Relaxed surfaces of Co5Ir2 (C2/m)

Miller indices refer to the conventional cell with roughly a = 8.1 Å, b = 3.6 Å, c = 5.8 Å, beta = 98.1°. A slab's termination, or an adsorbate's site, needn't be the most stable one. Unless it was free, the lattice is the bulk crystal's, which may come from another functional.

A (113) slab (35 Co and 14 Ir atoms, net moment 82.7 μB), relaxed in r2SCAN:
49
Lattice="4.462 0 0 -0.7548 11.7931 0 0 0 25.3915" pbc="T T F"
Co 2.953 11.088 7.335
Ir 1.496 0.455 7.484
Co 3.705 1.713 7.725
Co 1.529 2.924 7.954
Co 3.703 4.196 8.174
Ir 1.463 5.444 8.341
Co 3.714 6.72 8.594
Co 1.463 8.002 8.823
Ir 3.702 9.244 8.932
Co 1.447 10.536 9.185
Co 4.459 0.011 9.455
Co 2.226 1.278 9.711
Ir -0.017 2.556 9.918
Co 2.228 3.813 10.15
Co -0.017 5.094 10.385
Ir 2.245 6.362 10.631
Co -0.003 7.62 10.815
Co 2.235 8.895 11.024
Co -0.011 10.132 11.245
Ir 2.206 11.414 11.502
Co 0.756 0.891 11.792
Co 2.945 2.185 12.05
Ir 0.74 3.451 12.307
Co 2.96 4.711 12.487
Co 0.739 5.988 12.696
Co 2.98 7.264 12.904
Ir 0.737 8.525 13.085
Co 2.995 9.79 13.341
Co 0.722 11.084 13.6
Ir 3.733 0.561 13.889
Co 1.489 1.843 14.146
Co 3.704 3.08 14.368
Co 1.481 4.355 14.577
Ir 3.695 5.613 14.761
Co 1.495 6.881 15.007
Co 3.712 8.162 15.242
Ir 1.494 9.419 15.473
Co 3.714 10.697 15.68
Co 2.236 0.171 15.936
Co 0.031 1.439 16.207
Ir 2.237 2.731 16.46
Co 0.014 3.973 16.569
Co 2.226 5.255 16.797
Ir 0.015 6.531 17.05
Co 2.237 7.779 17.218
Co -0.052 9.051 17.437
Co 2.234 10.262 17.666
Ir -0.018 11.52 17.907
Co 2.987 0.887 18.056

A (110) slab (40 Co and 16 Ir atoms, net moment 94.4 μB), relaxed in r2SCAN:
56
Lattice="4.462 0 0 -1.4908 11.4996 0 0 0 27.5896" pbc="T T F"
Co 0.065 0.099 7.383
Co 0.717 2.459 7.834
Co 0.077 8.143 7.863
Co 0.788 10.649 8.126
Co 1.452 4.863 8.268
Ir 2.909 1.576 8.519
Ir 2.282 7.228 8.614
Ir 3.686 4.059 9.036
Ir 3.003 9.747 8.984
Co 0.73 0.708 9.578
Co 0.034 6.411 9.579
Co 1.463 3.138 10.044
Co 0.784 8.852 10.004
Co 1.469 11.321 10.43
Co 2.251 5.567 10.508
Co 3.714 2.256 10.914
Co 3.002 7.979 10.96
Co -0.01 4.677 11.421
Co -0.755 10.424 11.384
Ir 1.472 1.34 11.9
Ir 0.738 7.084 11.91
Ir 2.237 3.835 12.405
Ir 1.494 9.586 12.361
Co 3.721 0.482 12.83
Co 2.985 6.234 12.868
Co -0.018 2.942 13.311
Co -0.757 8.692 13.308
Co 0.749 5.371 13.813
Co 0.002 11.109 13.777
Co 2.26 2.038 14.279
Co 1.508 7.788 14.282
Co 2.228 10.245 14.722
Co 2.983 4.498 14.759
Ir 0.004 1.145 15.185
Ir -0.743 6.894 15.229
Ir 0.77 3.64 15.69
Ir 0.013 9.396 15.68
Co 2.252 0.303 16.169
Co 1.506 6.056 16.206
Co 2.211 8.501 16.629
Co 2.989 2.724 16.676
Co 2.962 10.913 17.081
Co 3.744 5.159 17.16
Co 0.778 1.842 17.546
Co -0.033 7.628 17.586
Co 1.512 4.272 18.012
Co 0.717 10.069 18.011
Ir 3.017 0.921 18.554
Ir 2.21 6.733 18.606
Ir 2.931 9.251 18.976
Ir 3.795 3.405 19.07
Co 0.79 0.117 19.321
Co -0.037 5.831 19.464
Co 0.674 8.337 19.726
Co 1.525 2.521 19.755
Co 2.176 4.881 20.207

A (401) slab (30 Co and 12 Ir atoms, net moment 71.7 μB), relaxed in r2SCAN:
42
Lattice="3.6394 0 0 -1.8197 12.8205 0 0 0 23.4863" pbc="T T F"
Co 1.82 0.02 7.24
Ir 0 1.918 7.204
Ir 0 5.52 7.236
Co 1.82 3.701 7.258
Co 1.82 7.329 7.253
Co 0 9.19 7.252
Co 1.82 11.01 7.257
Ir 0 0.024 9.013
Co 1.82 1.886 8.978
Co 0 3.701 8.989
Co 1.82 5.503 8.986
Co 0 7.305 8.984
Ir 1.82 9.177 8.984
Co 0 11.012 9.003
Co 1.82 0.015 10.822
Co 0 1.822 10.835
Ir 1.82 3.691 10.804
Co 0 9.184 10.848
Co 1.82 11.005 10.826
Co 0 5.506 10.851
Ir 1.82 7.303 10.863
Co 1.82 9.14 12.638
Ir 0 11.021 12.624
Co -1.82 12.818 12.635
Ir 1.82 1.812 12.682
Co 0 3.681 12.651
Co 1.82 5.488 12.664
Co 0 7.319 12.661
Co 1.82 0 14.501
Co 0 1.802 14.498
Co 1.82 3.617 14.508
Ir 0 5.479 14.473
Co 1.82 7.312 14.484
Ir 0 9.147 14.503
Co 1.82 11.019 14.502
Co 1.82 1.802 16.228
Co 1.82 5.484 16.247
Co 0 7.314 16.229
Co 1.82 9.134 16.234
Co 0 10.995 16.233
Ir 0 3.585 16.282
Ir 1.82 12.804 16.25

A (114) slab (40 Co and 16 Ir atoms, net moment 95.4 μB), relaxed in r2SCAN:
56
Lattice="4.462 0 0 0.7294 14.7847 0 0 0 25.5408" pbc="T T F"
Co 4.441 14.343 7.356
Ir 1.501 0.691 7.629
Co 3.712 1.907 8.029
Co 1.529 3.077 8.381
Co 2.946 11.235 8.633
Co 3.698 4.311 8.739
Ir 0.736 12.38 8.809
Ir 1.454 5.518 9.05
Co 2.944 13.638 9.156
Co 3.7 6.749 9.446
Co 0.007 0.032 9.547
Co 1.446 7.984 9.798
Co 2.231 1.272 9.948
Ir 3.687 9.218 10.014
Ir 4.45 2.506 10.308
Co 1.436 10.446 10.389
Co 2.231 3.719 10.668
Co 3.736 11.719 10.804
Co 4.433 4.964 11.042
Co 1.481 12.953 11.164
Ir 2.229 6.184 11.439
Ir 3.697 14.197 11.539
Co 4.446 7.419 11.731
Co 0.76 0.643 11.966
Co 2.225 8.663 12.048
Co 2.964 1.905 12.379
Co 4.44 9.874 12.383
Ir 0.768 3.145 12.786
Ir 2.194 11.112 12.755
Co 2.983 4.384 13.158
Co 4.46 12.353 13.161
Co 0.737 5.595 13.493
Co 2.202 13.615 13.575
Co 2.977 6.839 13.81
Ir 3.727 0.061 14.002
Ir 0.733 8.073 14.101
Co 1.481 1.305 14.377
Co 2.991 9.294 14.499
Co 3.688 2.539 14.737
Co 0.731 10.539 14.873
Co 1.526 3.812 15.152
Ir 2.974 11.752 15.233
Ir 3.737 5.04 15.526
Co 0.73 12.986 15.593
Co 1.516 6.274 15.743
Co 2.955 14.226 15.994
Co 3.724 7.508 16.095
Co 4.479 0.62 16.384
Ir 1.508 8.74 16.491
Ir 2.226 1.878 16.732
Co 3.726 9.947 16.801
Co 4.478 3.023 16.908
Co 1.433 11.181 17.16
Co 3.712 12.351 17.512
Ir 1.461 13.567 17.912
Co 3.712 14.7 18.185

A (22-3) slab (40 Co and 16 Ir atoms, net moment 94.5 μB), relaxed in r2SCAN:
56
Lattice="4.462 0 0 -1.4814 14.7765 0 0 0 23.3848" pbc="T T F"
Ir 2.276 6.39 7.279
Co 0.756 8.439 7.301
Ir -0.72 10.545 7.304
Co 2.189 12.593 7.338
Co 2.229 0.001 7.381
Co 0.758 2.084 7.407
Co 3.738 4.196 7.363
Co 2.987 2.081 8.443
Ir 1.503 4.203 8.393
Co 0.008 6.336 8.415
Co 2.983 8.463 8.412
Co 1.506 10.519 8.438
Ir -1.475 14.733 8.379
Co 0.034 12.612 8.459
Co 0.743 2.086 9.761
Co 3.745 4.184 9.757
Co 2.255 6.312 9.77
Ir 0.766 8.444 9.752
Co -0.735 10.533 9.765
Ir 2.221 12.604 9.812
Co 0.736 14.746 9.761
Ir 2.99 2.095 11.016
Co 1.513 4.189 10.987
Ir -0.001 6.262 11.045
Co 2.976 8.416 11.019
Co 1.488 10.512 11.045
Co 0.006 12.63 11.047
Co -1.461 14.743 11.025
Co 3.729 4.173 12.338
Co 2.248 6.291 12.339
Ir -0.726 10.541 12.339
Co 0.735 2.06 12.36
Co 0.76 8.387 12.365
Co 2.222 12.614 12.398
Ir 0.745 14.708 12.369
Co 2.999 2.057 13.624
Ir 1.515 4.199 13.572
Co 0.008 6.269 13.619
Ir 2.969 8.359 13.633
Co 1.48 10.49 13.615
Co -0.009 12.619 13.628
Co -1.469 14.717 13.623
Co 3.702 4.191 14.926
Co 2.23 6.284 14.947
Co 0.748 14.722 14.942
Ir 0.748 2.07 15.006
Co 0.753 8.34 14.973
Co -0.735 10.467 14.97
Ir 2.233 12.599 14.992
Co 2.988 2.025 16.003
Co 1.546 4.209 16.047
Co -0.002 12.607 16.021
Co 2.977 14.719 15.978
Ir -0.006 6.258 16.081
Co 2.979 8.364 16.083
Ir 1.459 10.413 16.106

A (51-1) slab (35 Co and 14 Ir atoms, net moment 82.7 μB), relaxed in r2SCAN with the first 19 atoms held:
49
Lattice="6.8455 0 0 -1.5225 8.4289 0 0 0 24.4446" pbc="T T F"
Co 4.35 7.864 10.31
Co 1.918 7.046 10.511
Ir -0.558 6.25 10.73
Co 3.87 5.413 10.948
Ir 1.452 4.576 11.165
Co 5.822 3.78 11.384
Co 3.389 2.962 11.585
Co 0.962 2.142 11.785
Co 5.375 1.324 11.986
Ir 2.899 0.528 12.205
Co -1.041 8.12 12.423
Ir 3.387 7.283 12.64
Co 0.911 6.486 12.859
Co 5.324 5.669 13.06
Co 2.897 4.848 13.261
Co 0.465 4.031 13.461
Ir 4.834 3.235 13.681
Co 2.416 2.398 13.898
Ir -0.001 1.56 14.115
Co 2.81 3.17 7.337
Co 0.472 2.339 7.526
Co 4.885 1.584 7.667
Ir 2.419 0.764 7.844
Co -1.504 8.377 8.126
Ir 2.909 7.561 8.264
Co 0.449 6.768 8.509
Co 4.857 5.981 8.698
Co 2.392 5.162 8.836
Co 0.03 4.342 9.002
Ir 4.387 3.577 9.177
Co 1.934 2.695 9.471
Ir 6.348 1.87 9.72
Co 3.898 1.043 9.902
Co 1.473 0.244 10.114
Co 4.352 0.775 14.324
Co 0.423 8.388 14.531
Co 4.832 7.558 14.696
Co 2.399 6.757 14.936
Ir -0.116 5.92 15.228
Co 4.322 5.124 15.386
Ir 1.931 4.265 15.597
Co -0.544 3.452 15.743
Co 3.888 2.66 15.933
Co 1.453 1.859 16.129
Co 5.837 1.04 16.307
Ir 3.4 0.266 16.568
Co -0.561 7.907 16.71
Ir 3.911 7.074 16.916
Co 1.456 6.278 17.141

A (111) slab (20 Co and 8 Ir atoms, net moment 47.5 μB), relaxed in r2SCAN with the first 10 atoms held:
28
Lattice="4.462 0 0 0.7388 6.8055 0 0 0 25.1289" pbc="T T F"
Ir 3.729 2.588 10.783
Co 1.476 1.354 11.167
Co 3.735 0.096 11.562
Ir 2.22 5.668 11.946
Co 4.467 4.456 12.363
Co 2.232 3.235 12.766
Co 4.46 2.015 13.168
Ir 2.245 0.802 13.586
Co 0.73 6.374 13.969
Co 2.989 5.117 14.364
Co 0.857 6.701 7.398
Co 3.024 5.523 7.689
Ir 0.774 4.304 8.045
Co 2.973 3.131 8.427
Co 0.738 1.886 8.772
Ir 2.927 0.686 9.061
Co 1.474 6.234 9.592
Co 3.706 5.014 9.952
Co 1.488 3.794 10.38
Ir 0.728 3.887 14.732
Co 2.98 2.675 15.155
Co 0.738 1.45 15.566
Co 2.995 0.239 15.996
Ir 1.498 5.82 16.407
Co 3.699 4.56 16.711
Co 1.499 3.355 17.061
Ir 3.707 2.152 17.469
Co 1.494 1.024 17.768

A (421) slab (40 Co and 16 Ir atoms, net moment 94.7 μB), relaxed in r2SCAN:
56
Lattice="7.7574 0 0 -0.9131 8.5164 0 0 0 23.3703" pbc="T T F"
Ir 7.227 4.318 7.287
Ir 3.859 5.466 7.305
Co 0.306 6.729 7.332
Co 4.766 7.878 7.322
Co 2.098 0.544 7.406
Co 6.444 1.822 7.367
Co 3.026 3.07 7.367
Co 7.743 0.014 8.43
Ir 4.279 1.185 8.362
Ir 0.859 2.447 8.397
Co 1.69 4.895 8.431
Co 5.972 6.076 8.442
Co 2.51 7.259 8.424
Co 5.142 3.656 8.455
Co 6.471 1.831 9.746
Co 2.138 0.615 9.763
Co 2.997 3.037 9.758
Co 7.278 4.263 9.772
Co 3.847 5.472 9.763
Ir 0.371 6.722 9.755
Ir 4.701 7.878 9.786
Co -0.001 0.004 11.027
Co 4.28 1.218 11.003
Co 0.849 2.425 10.99
Ir 5.13 3.666 11.023
Ir 1.707 4.831 11.05
Co 5.99 6.07 11.043
Co 2.551 7.305 11
Ir 2.142 0.639 12.32
Ir 6.476 1.805 12.347
Co 3.85 5.466 12.343
Co 4.703 7.917 12.327
Co 3 3.046 12.38
Co -0.431 4.252 12.367
Co 0.385 6.682 12.37
Co 4.328 1.208 13.598
Co 0.852 2.433 13.612
Co 5.135 3.639 13.624
Co 1.711 4.856 13.607
Ir 5.993 6.109 13.584
Ir 2.565 7.264 13.616
Co -0.911 8.515 13.607
Co 2.159 0.575 14.94
Co 6.464 1.815 14.915
Co 3.863 5.457 14.94
Co 0.426 6.728 14.946
Co 4.721 7.911 14.929
Ir 2.99 3.024 14.973
Ir -0.43 4.286 15.008
Co 0.823 2.4 16.003
Co 5.162 3.648 16.003
Co 1.751 4.927 15.965
Co 5.927 6.109 16.048
Co 2.63 7.258 16.038
Ir 7.748 0.005 16.065
Ir 4.379 1.152 16.083

A (51-3) slab (45 Co and 18 Ir atoms, net moment 106.3 μB), relaxed in r2SCAN with the first 23 atoms held:
63
Lattice="6.8464 0 0 0.4797 9.9574 0 0 0 25.3704" pbc="T T F"
Co 1.446 2.258 10.72
Co 2.902 9.837 10.905
Co 3.878 7.458 11.091
Ir 4.831 5.089 11.269
Co 5.834 2.701 11.459
Co 6.824 0.336 11.6
Ir 1.461 7.905 11.79
Co 2.414 5.536 11.968
Co 3.39 3.158 12.154
Co 4.365 0.78 12.339
Ir 5.798 8.368 12.517
Co 6.802 5.98 12.708
Co 0.945 3.615 12.848
Ir 1.948 1.226 13.039
Co 3.381 8.815 13.217
Co 4.357 6.437 13.402
Co 5.333 4.058 13.588
Ir 6.286 1.69 13.766
Co 0.923 9.259 13.956
Co 1.912 6.894 14.097
Ir 2.915 4.505 14.287
Co 3.869 2.137 14.465
Co 5.324 9.716 14.651
Co 0.504 9.81 7.381
Co 1.381 7.483 7.518
Ir 2.385 5.16 7.64
Co 3.307 2.797 7.859
Co 4.375 0.431 7.976
Ir 5.839 7.975 8.128
Co 6.835 5.643 8.352
Co 0.993 3.277 8.491
Co 1.946 0.89 8.634
Ir 3.345 8.476 8.704
Co 4.335 6.062 8.932
Co 5.335 3.762 9.073
Ir 6.374 1.391 9.229
Co 0.944 8.911 9.499
Co 1.945 6.544 9.678
Co 2.914 4.173 9.856
Ir 3.891 1.811 10.035
Co 5.345 9.375 10.217
Co 6.336 7.006 10.373
Ir 0.486 4.612 10.574
Co 6.293 7.33 14.807
Ir 0.412 4.983 14.981
Co 1.414 2.583 15.179
Co 2.379 0.224 15.335
Ir 3.865 7.779 15.529
Co 4.827 5.415 15.697
Co 5.795 3.048 15.894
Co 6.829 0.655 16.102
Ir 1.368 8.245 16.286
Co 2.402 5.847 16.479
Co 3.385 3.522 16.642
Ir 4.412 1.115 16.814
Co 5.803 8.692 16.856
Co 6.761 6.333 17.042
Co 0.903 3.958 17.21
Ir 1.903 1.607 17.403
Co 3.401 9.192 17.542
Co 4.446 6.786 17.706
Ir 5.353 4.444 17.906
Co 6.389 2.111 18.02

A (51-1) slab (35 Co and 14 Ir atoms, net moment 82.8 μB), relaxed in r2SCAN:
49
Lattice="6.8455 0 0 -1.5225 8.4289 0 0 0 24.4451" pbc="T T F"
Co 0.029 2.607 7.315
Co 4.396 1.847 7.5
Ir 1.954 1.081 7.675
Co 6.372 0.255 7.924
Ir 2.431 7.84 8.071
Co -0.049 7.113 8.305
Co 4.371 6.268 8.499
Co 1.9 5.468 8.696
Co -0.487 4.658 8.82
Ir 3.861 3.864 8.991
Co 1.481 3.02 9.225
Ir 5.883 2.193 9.506
Co 3.416 1.355 9.715
Co 0.995 0.567 9.928
Co 3.862 8.159 10.108
Co 1.437 7.354 10.302
Ir -1.046 6.562 10.52
Co 3.374 5.736 10.728
Ir 0.961 4.881 10.97
Co 5.321 4.106 11.147
Co 2.928 3.29 11.351
Co 0.49 2.467 11.589
Co 4.894 1.639 11.79
Ir 2.422 0.847 12.007
Co 0 0 12.223
Ir 2.902 7.581 12.438
Co 0.429 6.79 12.655
Co 4.833 5.962 12.856
Co 2.395 5.139 13.094
Co 0.002 4.323 13.298
Ir 4.362 3.548 13.475
Co 1.949 2.693 13.717
Ir 6.369 1.867 13.925
Co 3.886 1.075 14.143
Co 1.461 0.27 14.337
Co 4.328 7.861 14.518
Co 1.907 7.073 14.73
Ir -0.56 6.236 14.939
Co 3.842 5.409 15.221
Ir 1.462 4.564 15.454
Co 5.81 3.77 15.625
Co 3.423 2.961 15.749
Co 0.952 2.161 15.946
Co 5.372 1.316 16.14
Ir 2.892 0.588 16.374
Co -1.049 8.173 16.521
Ir 3.369 7.348 16.77
Co 0.927 6.582 16.945
Co 5.294 5.821 17.13

A (31-2) slab (30 Co and 12 Ir atoms, net moment 71 μB), relaxed in r2SCAN:
42
Lattice="6.8117 0 0 0.4901 6.8288 0 0 0 25.0014" pbc="T T F"
Co 3.314 1.082 7.326
Ir 0.923 0.305 7.537
Co 5.806 6.426 7.77
Co 3.411 5.643 8.029
Co 0.96 4.816 8.309
Ir 5.364 4.057 8.482
Co 2.88 3.211 8.699
Co 0.516 2.38 8.934
Ir 4.883 1.603 9.146
Co 2.413 0.815 9.497
Co 6.81 0.016 9.79
Co 4.884 6.012 10.003
Ir 2.455 5.234 10.304
Co 6.789 4.418 10.523
Co 4.4 3.599 10.803
Ir 1.931 2.761 11.061
Co 6.337 1.989 11.32
Co 3.914 1.192 11.548
Co 1.468 0.376 11.862
Ir 6.345 6.427 12.114
Co 3.906 5.596 12.353
Co 1.457 4.77 12.648
Ir 5.83 3.94 12.888
Co 3.406 3.161 13.14
Co 0.959 2.345 13.453
Co 5.348 1.549 13.681
Ir 2.942 0.777 13.94
Co 0.963 6.767 14.198
Co 5.387 5.948 14.478
Ir 2.909 5.133 14.698
Co 0.48 4.354 14.998
Co 4.875 3.521 15.212
Co 2.46 2.722 15.505
Ir 6.802 1.934 15.855
Co 4.358 1.158 16.067
Co 1.993 0.326 16.302
Ir 6.811 6.309 16.52
Co 4.403 5.551 16.693
Co 1.952 4.724 16.972
Co 6.37 3.94 17.232
Ir 3.95 3.233 17.464
Co 1.559 2.456 17.675
